Relaxed surfaces of PdO2 (Pnma)

Miller indices refer to the conventional cell with roughly a = 9.8 Å, b = 3.1 Å, c = 4.6 Å. A slab's termination, or an adsorbate's site, needn't be the most stable one. Unless it was free, the lattice is the bulk crystal's, which may come from another functional.

A (101) slab (24 O and 12 Pd atoms), relaxed in RPBE:
36
Lattice="3.1122 0 0 0 10.9761 0 0 0 26.2502" pbc="T T F"
O 0.778 9.052 7.317
O 0.778 1.949 7.937
O 2.334 6.717 8.209
Pd 2.334 3.192 8.42
Pd 2.334 8.747 8.508
O 0.778 4.414 8.628
O 2.334 10.748 8.842
Pd 0.778 6.253 9.467
Pd 0.778 0.776 9.627
O 0.778 8.26 9.769
O 2.334 1.992 10.143
O 2.334 6.087 10.765
O 0.778 10.668 11.338
O 0.778 3.82 12.008
O 2.334 8.535 12.367
Pd 2.334 5.049 12.515
Pd 2.334 10.578 12.631
O 2.334 1.609 12.955
O 0.778 6.096 13.295
Pd 0.778 8.103 13.619
Pd 0.778 2.655 13.735
O 0.778 10.145 13.883
O 2.334 3.884 14.242
O 2.334 8.012 14.912
O 0.778 1.617 15.486
O 0.778 5.712 16.107
O 2.334 10.421 16.481
Pd 2.334 6.928 16.623
Pd 2.334 1.452 16.783
O 0.778 7.933 17.408
O 2.334 3.29 17.622
Pd 0.778 9.934 17.742
Pd 0.778 4.512 17.83
O 0.778 0.988 18.041
O 2.334 5.755 18.313
O 2.334 9.629 18.933

A (101) slab with OH added as an adsorbate (1 H, 49 O and 24 Pd atoms), relaxed in RPBE with the first 36 atoms held:
74
Lattice="6.2243 0 0 0 10.9761 0 0 0 26.2502" pbc="T T F"
O 0.778 9.052 6.067
O 3.89 9.052 6.067
O 0.778 1.949 6.687
O 3.89 1.949 6.687
O 2.334 6.717 6.959
O 5.446 6.717 6.959
Pd 2.334 3.192 7.17
Pd 5.446 3.192 7.17
Pd 2.334 8.747 7.258
Pd 5.446 8.747 7.258
O 0.778 4.414 7.378
O 3.89 4.414 7.378
O 2.334 10.748 7.592
O 5.446 10.748 7.592
Pd 0.778 6.253 8.217
Pd 3.89 6.253 8.217
Pd 0.778 0.776 8.377
Pd 3.89 0.776 8.377
O 0.778 8.26 8.519
O 3.89 8.26 8.519
O 2.334 1.992 8.893
O 5.446 1.992 8.893
O 2.334 6.087 9.515
O 5.446 6.087 9.515
O 0.778 10.668 10.088
O 3.89 10.668 10.088
O 0.778 3.82 10.758
O 3.89 3.82 10.758
O 2.334 8.535 11.117
O 5.446 8.535 11.117
Pd 2.334 5.049 11.265
Pd 5.446 5.049 11.265
Pd 2.334 10.578 11.381
Pd 5.446 10.578 11.381
O 2.334 1.609 11.705
O 5.446 1.609 11.705
O 0.778 6.097 12.041
O 3.89 6.097 12.041
Pd 0.777 8.103 12.366
Pd 3.891 8.103 12.366
Pd 0.778 2.656 12.488
Pd 3.89 2.656 12.488
O 0.777 10.146 12.634
O 3.891 10.146 12.634
O 2.334 3.885 12.994
O 5.446 3.885 12.994
O 2.334 8.016 13.653
O 5.446 8.009 13.662
O 0.777 1.626 14.254
O 3.891 1.626 14.254
O 0.771 5.724 14.826
O 3.897 5.725 14.826
O 5.446 10.409 15.221
Pd 2.334 6.923 15.343
O 2.334 10.403 15.259
Pd 5.446 6.917 15.376
Pd 2.334 1.444 15.552
Pd 5.446 1.464 15.552
O 0.783 7.93 16.169
O 3.885 7.93 16.169
O 2.334 3.278 16.404
O 5.447 3.268 16.428
Pd 0.748 9.923 16.489
Pd 3.92 9.923 16.49
Pd 0.778 4.5 16.592
Pd 3.891 4.5 16.592
O 0.772 0.973 16.809
O 3.896 0.973 16.809
O 2.334 5.774 17.05
O 5.446 5.75 17.059
O 5.447 9.616 17.695
O 2.334 9.694 17.838
H 2.333 7.788 18.128
O 2.333 8.588 18.711

A (101) slab with OH added as an adsorbate (1 H, 49 O and 24 Pd atoms), relaxed in RPBE with the first 36 atoms held:
74
Lattice="6.2243 0 0 0 10.9761 0 0 0 26.2502" pbc="T T F"
O 0.778 9.052 6.067
O 3.89 9.052 6.067
O 0.778 1.949 6.687
O 3.89 1.949 6.687
O 2.334 6.717 6.959
O 5.446 6.717 6.959
Pd 2.334 3.192 7.17
Pd 5.446 3.192 7.17
Pd 2.334 8.747 7.258
Pd 5.446 8.747 7.258
O 0.778 4.414 7.378
O 3.89 4.414 7.378
O 2.334 10.748 7.592
O 5.446 10.748 7.592
Pd 0.778 6.253 8.217
Pd 3.89 6.253 8.217
Pd 0.778 0.776 8.377
Pd 3.89 0.776 8.377
O 0.778 8.26 8.519
O 3.89 8.26 8.519
O 2.334 1.992 8.893
O 5.446 1.992 8.893
O 2.334 6.087 9.515
O 5.446 6.087 9.515
O 0.778 10.668 10.088
O 3.89 10.668 10.088
O 0.778 3.82 10.758
O 3.89 3.82 10.758
O 2.334 8.535 11.117
O 5.446 8.535 11.117
Pd 2.334 5.049 11.265
Pd 5.446 5.049 11.265
Pd 2.334 10.578 11.381
Pd 5.446 10.578 11.381
O 2.334 1.609 11.705
O 5.446 1.609 11.705
O 0.778 6.092 12.045
O 3.89 6.095 12.055
Pd 0.778 8.1 12.382
Pd 3.89 8.103 12.384
Pd 0.778 2.656 12.479
Pd 3.89 2.657 12.476
O 0.778 10.146 12.636
O 3.89 10.147 12.636
O 2.336 3.89 12.976
O 5.445 3.89 12.976
O 2.331 8.025 13.688
O 5.449 8.025 13.688
O 0.779 1.584 14.198
O 3.891 1.588 14.201
O 0.779 5.76 14.916
O 3.891 5.773 14.911
O 2.338 10.452 15.294
O 5.444 10.452 15.294
Pd 2.328 6.978 15.44
Pd 5.454 6.978 15.44
Pd 2.337 1.5 15.504
Pd 5.445 1.5 15.504
O 2.327 3.495 15.87
O 5.457 3.495 15.87
O 0.779 7.987 16.232
O 3.891 8 16.243
Pd 3.892 4.558 16.548
Pd 0.78 4.545 16.618
Pd 0.779 10.006 16.554
Pd 3.891 10.01 16.558
O 0.779 1.096 16.782
O 3.891 1.111 16.784
O 2.341 5.768 17.131
O 5.443 5.768 17.131
O 2.335 9.733 17.75
O 5.448 9.733 17.75
H 0.782 2.685 18.211
O 0.781 3.653 18.369

A (101) slab with O2H added as an adsorbate (1 H, 50 O and 24 Pd atoms), relaxed in RPBE with the first 36 atoms held:
75
Lattice="6.2243 0 0 0 10.9761 0 0 0 26.2502" pbc="T T F"
O 0.778 9.052 6.067
O 3.89 9.052 6.067
O 0.778 1.949 6.687
O 3.89 1.949 6.687
O 2.334 6.717 6.959
O 5.446 6.717 6.959
Pd 2.334 3.192 7.17
Pd 5.446 3.192 7.17
Pd 2.334 8.747 7.258
Pd 5.446 8.747 7.258
O 0.778 4.414 7.378
O 3.89 4.414 7.378
O 2.334 10.748 7.592
O 5.446 10.748 7.592
Pd 0.778 6.253 8.217
Pd 3.89 6.253 8.217
Pd 0.778 0.776 8.377
Pd 3.89 0.776 8.377
O 0.778 8.26 8.519
O 3.89 8.26 8.519
O 2.334 1.992 8.893
O 5.446 1.992 8.893
O 2.334 6.087 9.515
O 5.446 6.087 9.515
O 0.778 10.668 10.088
O 3.89 10.668 10.088
O 0.778 3.82 10.758
O 3.89 3.82 10.758
O 2.334 8.535 11.117
O 5.446 8.535 11.117
Pd 2.334 5.049 11.265
Pd 5.446 5.049 11.265
Pd 2.334 10.578 11.381
Pd 5.446 10.578 11.381
O 2.334 1.609 11.705
O 5.446 1.609 11.705
O 3.89 6.091 12.044
O 0.778 6.093 12.053
Pd 0.778 8.1 12.379
Pd 3.891 8.098 12.376
Pd 0.777 2.658 12.479
Pd 3.89 2.658 12.481
O 0.778 10.145 12.635
O 3.891 10.145 12.635
O 2.333 3.891 12.976
O 5.447 3.887 12.988
O 2.339 8.013 13.673
O 5.445 8.006 13.682
O 0.766 1.611 14.217
O 3.893 1.605 14.214
O 0.77 5.73 14.911
O 3.912 5.723 14.913
O 2.329 10.449 15.263
O 5.446 10.454 15.254
Pd 2.345 6.956 15.405
Pd 5.441 6.953 15.431
Pd 2.328 1.496 15.51
Pd 5.441 1.494 15.525
O 2.328 3.505 15.849
O 0.784 7.984 16.204
O 3.889 7.971 16.196
O 5.454 3.343 16.344
Pd 0.777 9.986 16.522
Pd 3.887 9.986 16.518
Pd 0.764 4.565 16.57
Pd 3.849 4.545 16.674
O 0.787 1.069 16.791
O 3.871 1.054 16.784
O 2.317 5.805 17.095
O 5.443 5.781 17.151
O 2.333 9.713 17.721
O 5.444 9.7 17.712
O 3.711 3.673 18.494
H 2.311 2.434 18.729
O 2.368 3.411 18.838

A (101) slab with O2H added as an adsorbate (1 H, 50 O and 24 Pd atoms), relaxed in RPBE with the first 36 atoms held:
75
Lattice="6.2243 0 0 0 10.9761 0 0 0 26.2502" pbc="T T F"
O 0.778 9.052 6.067
O 3.89 9.052 6.067
O 0.778 1.949 6.687
O 3.89 1.949 6.687
O 2.334 6.717 6.959
O 5.446 6.717 6.959
Pd 2.334 3.192 7.17
Pd 5.446 3.192 7.17
Pd 2.334 8.747 7.258
Pd 5.446 8.747 7.258
O 0.778 4.414 7.378
O 3.89 4.414 7.378
O 2.334 10.748 7.592
O 5.446 10.748 7.592
Pd 0.778 6.253 8.217
Pd 3.89 6.253 8.217
Pd 0.778 0.776 8.377
Pd 3.89 0.776 8.377
O 0.778 8.26 8.519
O 3.89 8.26 8.519
O 2.334 1.992 8.893
O 5.446 1.992 8.893
O 2.334 6.087 9.515
O 5.446 6.087 9.515
O 0.778 10.668 10.088
O 3.89 10.668 10.088
O 0.778 3.82 10.758
O 3.89 3.82 10.758
O 2.334 8.535 11.117
O 5.446 8.535 11.117
Pd 2.334 5.049 11.265
Pd 5.446 5.049 11.265
Pd 2.334 10.578 11.381
Pd 5.446 10.578 11.381
O 2.334 1.609 11.705
O 5.446 1.609 11.705
O 3.89 6.091 12.049
O 0.778 6.092 12.056
Pd 0.776 8.1 12.385
Pd 3.891 8.098 12.384
Pd 0.778 2.659 12.476
Pd 3.892 2.658 12.476
O 0.777 10.146 12.636
O 3.891 10.146 12.636
O 2.334 3.894 12.969
O 5.447 3.89 12.976
O 2.334 8.023 13.684
O 5.444 8.015 13.699
O 0.771 1.603 14.205
O 3.901 1.59 14.199
O 0.725 5.743 14.943
O 3.92 5.76 14.925
O 2.334 10.471 15.284
O 5.454 10.468 15.288
Pd 2.329 6.98 15.425
Pd 2.339 1.516 15.493
Pd 5.445 1.519 15.522
Pd 5.433 6.974 15.47
O 2.322 3.551 15.736
O 5.419 3.498 15.929
O 0.779 8.006 16.241
O 3.875 7.998 16.229
Pd 3.891 10.019 16.544
Pd 3.817 4.547 16.627
Pd 0.798 4.559 16.599
Pd 0.781 10.018 16.552
O 0.798 1.133 16.799
O 3.886 1.103 16.781
O 2.312 5.812 17.109
O 5.428 5.755 17.195
O 5.446 9.737 17.742
O 2.337 9.753 17.747
H 1.709 2.469 18.168
O 1.818 3.421 18.422
O 3.242 3.621 18.394

A (101) slab with O2H added as an adsorbate (1 H, 50 O and 24 Pd atoms), relaxed in RPBE with the first 36 atoms held:
75
Lattice="6.2243 0 0 0 10.9761 0 0 0 26.2502" pbc="T T F"
O 0.778 9.052 6.067
O 3.89 9.052 6.067
O 0.778 1.949 6.687
O 3.89 1.949 6.687
O 2.334 6.717 6.959
O 5.446 6.717 6.959
Pd 2.334 3.192 7.17
Pd 5.446 3.192 7.17
Pd 2.334 8.747 7.258
Pd 5.446 8.747 7.258
O 0.778 4.414 7.378
O 3.89 4.414 7.378
O 2.334 10.748 7.592
O 5.446 10.748 7.592
Pd 0.778 6.253 8.217
Pd 3.89 6.253 8.217
Pd 0.778 0.776 8.377
Pd 3.89 0.776 8.377
O 0.778 8.26 8.519
O 3.89 8.26 8.519
O 2.334 1.992 8.893
O 5.446 1.992 8.893
O 2.334 6.087 9.515
O 5.446 6.087 9.515
O 0.778 10.668 10.088
O 3.89 10.668 10.088
O 0.778 3.82 10.758
O 3.89 3.82 10.758
O 2.334 8.535 11.117
O 5.446 8.535 11.117
Pd 2.334 5.049 11.265
Pd 5.446 5.049 11.265
Pd 2.334 10.578 11.381
Pd 5.446 10.578 11.381
O 2.334 1.609 11.705
O 5.446 1.609 11.705
O 0.778 6.097 12.043
O 3.89 6.097 12.042
Pd 0.777 8.104 12.369
Pd 3.89 8.103 12.368
Pd 0.779 2.656 12.486
Pd 3.89 2.655 12.486
O 0.778 10.147 12.634
O 3.891 10.146 12.635
O 2.334 3.884 12.994
O 5.446 3.884 12.994
O 2.333 8.021 13.661
O 5.445 8.016 13.663
O 0.779 1.62 14.246
O 3.893 1.615 14.246
O 0.773 5.734 14.833
O 3.887 5.736 14.831
O 5.478 10.393 15.23
O 2.325 10.4 15.258
Pd 2.331 6.935 15.365
Pd 5.442 6.929 15.376
Pd 2.334 1.442 15.544
Pd 5.45 1.462 15.543
O 0.771 7.936 16.182
O 3.888 7.939 16.174
O 2.331 3.276 16.385
O 5.443 3.271 16.404
Pd 0.745 9.928 16.506
Pd 3.914 9.935 16.489
Pd 0.776 4.5 16.572
Pd 3.885 4.499 16.575
O 0.772 0.981 16.808
O 3.9 0.985 16.8
O 2.33 5.748 17.045
O 5.442 5.747 17.053
O 5.432 9.636 17.723
O 2.363 9.776 17.846
O 2.427 8.571 18.679
H 4.138 8.799 19.433
O 3.227 8.922 19.794

A (101) slab (48 O and 24 Pd atoms), relaxed in RPBE with the first 36 atoms held:
72
Lattice="6.2243 0 0 0 10.9761 0 0 0 26.2502" pbc="T T F"
O 0.778 9.052 6.067
O 3.89 9.052 6.067
O 0.778 1.949 6.687
O 3.89 1.949 6.687
O 2.334 6.717 6.959
O 5.446 6.717 6.959
Pd 2.334 3.192 7.17
Pd 5.446 3.192 7.17
Pd 2.334 8.747 7.258
Pd 5.446 8.747 7.258
O 0.778 4.414 7.378
O 3.89 4.414 7.378
O 2.334 10.748 7.592
O 5.446 10.748 7.592
Pd 0.778 6.253 8.217
Pd 3.89 6.253 8.217
Pd 0.778 0.776 8.377
Pd 3.89 0.776 8.377
O 0.778 8.26 8.519
O 3.89 8.26 8.519
O 2.334 1.992 8.893
O 5.446 1.992 8.893
O 2.334 6.087 9.515
O 5.446 6.087 9.515
O 0.778 10.668 10.088
O 3.89 10.668 10.088
O 0.778 3.82 10.758
O 3.89 3.82 10.758
O 2.334 8.535 11.117
O 5.446 8.535 11.117
Pd 2.334 5.049 11.265
Pd 5.446 5.049 11.265
Pd 2.334 10.578 11.381
Pd 5.446 10.578 11.381
O 2.334 1.609 11.705
O 5.446 1.609 11.705
O 0.778 6.097 12.047
O 3.89 6.097 12.046
Pd 0.778 8.103 12.371
Pd 3.89 8.104 12.371
Pd 0.778 2.655 12.487
Pd 3.89 2.655 12.486
O 0.778 10.146 12.633
O 3.891 10.146 12.633
O 2.334 3.885 12.992
O 5.446 3.885 12.993
O 2.335 8.015 13.664
O 5.446 8.015 13.664
O 0.779 1.621 14.24
O 3.891 1.62 14.24
O 0.778 5.719 14.859
O 3.89 5.717 14.86
O 2.335 10.422 15.24
O 5.447 10.422 15.24
Pd 2.335 6.934 15.376
Pd 5.447 6.934 15.377
Pd 2.335 1.455 15.539
Pd 5.447 1.455 15.539
O 0.778 7.937 16.164
O 3.891 7.937 16.163
O 2.336 3.295 16.374
O 5.448 3.296 16.372
Pd 0.778 9.936 16.501
Pd 3.891 9.937 16.501
Pd 0.779 4.518 16.582
Pd 3.891 4.518 16.581
O 0.779 0.991 16.798
O 3.891 0.991 16.798
O 2.335 5.762 17.066
O 5.448 5.763 17.065
O 2.335 9.63 17.692
O 5.447 9.63 17.692
